Relaxed crystal structures

Li2Ta4O11 (R-3c), relaxed in HSE06:
{"group": "R-3c", "cell": {"a": 6.209, "c": 36.53}, "sites": [["Li", "12c", 0, 0, 0.1471], ["Ta", "6b", 0, 0, 0], ["Ta", "18e", 0.3585, 0, 0.25], ["O", "12c", 0, 0, 0.0933], ["O", "18e", 0.7558, 0, 0.25], ["O", "36f", 0.0579, 0.287, 0.5311]]}

LiLa2TaO6 (P21/c), relaxed in HSEsol:
{"group": "P2_1/c", "cell": {"a": 5.569, "b": 5.737, "c": 9.618, "beta": 125}, "sites": [["Li", "2a", 0, 0, 0], ["La", "4e", 0.2369, 0.0522, 0.748], ["Ta", "2d", 0.5, 0, 0.5], ["O", "4e", 0.1673, 0.1898, 0.4535], ["O", "4e", 0.2595, 0.7162, 0.447], ["O", "4e", 0.3549, 0.0324, 0.2598]]}

BiTa3O9 (P21/m), relaxed in HSE06:
{"group": "P2_1/m", "cell": {"a": 5.397, "b": 7.564, "c": 8.275, "beta": 92.72}, "sites": [["Bi", "2e", 0.0534, 0.25, 0.441], ["Ta", "2a", 0, 0, 0], ["Ta", "4f", 0.471, 0.005, 0.6985], ["O", "2e", 0.0808, 0.25, 0.9846], ["O", "2e", 0.355, 0.25, 0.6589], ["O", "2e", 0.4352, 0.25, 0.3155], ["O", "4f", 0.1617, 0.5542, 0.7914], ["O", "4f", 0.2658, 0.5329, 0.4691], ["O", "4f", 0.3153, 0.5464, 0.1261]]}

BiTa3O9 (Pnma), relaxed in HSE06:
{"group": "Pnma", "cell": {"a": 6.528, "b": 7.682, "c": 12.582}, "sites": [["Bi", "4c", 0.4555, 0.25, 0.0457], ["Ta", "4a", 0, 0, 0], ["Ta", "8d", 0.7179, -0.0031, 0.2143], ["O", "8d", 0.7141, 0.0279, 0.0442], ["O", "8d", 0.0253, 0.9695, 0.157], ["O", "8d", 0.4091, 0.0317, 0.1675], ["O", "4c", 0.0635, 0.25, 0.0199], ["O", "4c", 0.7043, 0.25, 0.1997], ["O", "4c", 0.3081, 0.25, 0.8095]]}
